Relaxed point defects in Ge4Te3Se (R3m)

Each is one defect in a periodic cell, named by the atoms that it adds and removes. Nearby atoms may have rearranged, and its site needn't be the most stable one. Unless it was free, the lattice is the bulk crystal's, which may come from another functional.

Tl in place of one Ge atom (Ge23Se6Te18Tl, charge -1), relaxed in r2SCAN+rVV10:
48
Lattice="0 -9.5102 -3.5949 0 0 10.7847 -12.3541 -2.3775 -3.5949" pbc="T T T"
Te -10.294 -10.663 -5.758
Ge -4.146 -9.694 -3.581
Ge -6.258 -5.916 -3.571
Ge -8.243 -9.471 -3.493
Ge -10.093 -5.838 -3.481
Ge -12.33 -2.39 -3.478
Se -8.167 -4.716 -2.266
Se -12.32 -11.853 -2.15
Te -2.113 -8.298 -2.161
Te -4.166 -4.772 -2.205
Te -10.343 -8.238 -2.124
Te -6.189 -8.242 -2.128
Te -12.148 -4.572 -1.868
Tl -1.911 -3.475 -0.119
Ge -10.115 -10.711 0.026
Ge -6.265 -10.705 0.018
Ge -8.222 -7.311 -0.037
Ge -0.017 -7.303 0.056
Ge -4.132 -7.139 0.085
Ge -10.392 -3.51 0.134
Ge -5.986 -3.416 0.132
Se -8.214 -9.473 1.332
Te -10.318 -5.921 1.416
Te -6.226 -5.863 1.426
Te -4.148 -9.47 1.509
Te -2.067 -6.038 1.494
Se -4.218 -2.23 1.484
Te -8.195 -2.262 1.562
Ge -4.14 -4.968 3.523
Ge -10.377 -8.347 3.559
Ge -6.045 -8.323 3.612
Ge -2.194 -8.262 3.601
Ge -8.292 -4.825 3.645
Ge -0.04 -4.826 3.643
Ge -1.879 -1.144 3.68
Se -4.141 -7.119 4.92
Te -6.267 -10.678 5.002
Te -0.011 -7.156 5.043
Te -10.381 -3.567 4.97
Te -6.214 -3.566 5.003
Te -2.122 -3.528 4.987
Te -8.305 -7.147 5.056
Ge -0.036 -2.6 7.022
Ge -1.959 -6.014 7.118
Ge -8.244 -2.557 7.104
Ge -4.202 -2.41 7.172
Se -0.006 -4.816 8.352
Te -2.128 -1.164 8.46

Tl in place of one Ge atom (Ge23Se6Te18Tl, charge -1), relaxed in HSE06:
48
Lattice="0 -9.5102 -3.5949 0 0 10.7847 -12.3541 -2.3775 -3.5949" pbc="T T T"
Te -10.367 -10.583 -5.57
Ge -9.997 -5.985 -3.753
Ge -4.081 -9.757 -3.732
Ge -12.231 -9.733 -3.664
Ge -6.266 -5.901 -3.463
Ge -8.339 -9.424 -3.373
Ge -0.061 -9.444 -3.339
Se -8.22 -4.755 -2.382
Se -12.267 -11.818 -2.195
Te -2.182 -8.251 -2.157
Te -10.4 -8.187 -2.116
Te -4.232 -4.718 -2.069
Te -6.246 -8.198 -1.995
Te -12.141 -4.554 -1.828
Ge -9.972 -10.762 -0.151
Ge -8.1 -7.36 -0.129
Tl -1.763 -3.566 -0.146
Ge -5.838 -3.522 -0.098
Ge -6.272 -10.703 0.097
Ge -4.253 -7.093 0.218
Ge -10.382 -3.496 0.218
Se -8.17 -9.492 1.268
Se -4.155 -2.293 1.303
Te -10.397 -5.885 1.529
Te -6.291 -5.807 1.461
Te -4.174 -9.484 1.557
Te -2.163 -5.995 1.621
Te -8.212 -2.262 1.612
Ge -12.29 -5.035 3.331
Ge -5.89 -8.411 3.413
Ge -4.012 -5.031 3.371
Ge -1.661 -1.224 3.487
Ge -10.346 -8.353 3.665
Ge -2.213 -8.28 3.671
Ge -0.171 -4.78 3.751
Ge -8.412 -4.744 3.753
Se -12.33 -7.226 4.674
Se -4.126 -7.136 4.832
Te -6.369 -10.629 5.006
Te -10.473 -3.494 4.971
Te -2.18 -3.466 4.993
Te -0.086 -7.155 5.103
Te -8.333 -7.109 5.135
Te -6.301 -3.52 5.136
Ge -1.827 -6.107 6.95
Ge -8.155 -2.627 6.967
Ge -4.312 -2.343 7.335
Te -2.267 -1.072 8.675

Tl in place of one Ge atom (Ge23Se6Te18Tl, atomic moments summing to 0.7 μB), loosely relaxed in HSE06:
48
Lattice="0 -9.5102 -3.5949 0 0 10.7847 -12.3541 -2.3775 -3.5949" pbc="T T T"
Te -10.408 -10.595 -5.613
Ge -4.102 -9.77 -3.717
Ge -12.303 -9.743 -3.665
Ge -9.955 -5.971 -3.738
Ge -6.216 -5.916 -3.488
Ge -0.067 -9.461 -3.38
Ge -8.387 -9.446 -3.424
Se -8.15 -4.753 -2.39
Se -12.33 -11.805 -2.154
Te -2.192 -8.252 -2.178
Te -10.428 -8.199 -2.144
Te -4.163 -4.726 -2.057
Te -6.306 -8.235 -2.045
Te -12.03 -4.536 -1.846
Ge -9.972 -10.767 -0.116
Ge -8.151 -7.384 -0.128
Tl -1.741 -3.504 -0.052
Ge -5.821 -3.527 -0.049
Ge -6.256 -10.689 0.095
Ge -4.263 -7.087 0.19
Ge -10.414 -3.457 0.285
Se -8.177 -9.497 1.287
Se -4.136 -2.275 1.361
Te -4.136 -9.484 1.512
Te -10.383 -5.861 1.544
Te -6.314 -5.825 1.458
Te -2.168 -6.021 1.571
Te -8.21 -2.269 1.58
Ge -5.865 -8.429 3.418
Ge -4.044 -5.053 3.362
Ge -12.329 -5.015 3.359
Ge -1.679 -1.235 3.513
Ge -10.387 -8.331 3.664
Ge -2.191 -8.278 3.659
Ge -0.135 -4.743 3.745
Ge -8.413 -4.76 3.761
Se -4.117 -7.14 4.826
Te -6.356 -10.63 5.005
Te -10.473 -3.503 4.991
Te -2.188 -3.489 4.995
Te -8.319 -7.128 5.109
Te -0.059 -7.122 5.077
Te -6.284 -3.508 5.119
Ge -1.818 -6.082 6.962
Ge -8.161 -2.621 6.971
Ge -4.311 -2.377 7.322
Se -0.002 -4.802 8.311
Te -2.262 -1.095 8.67
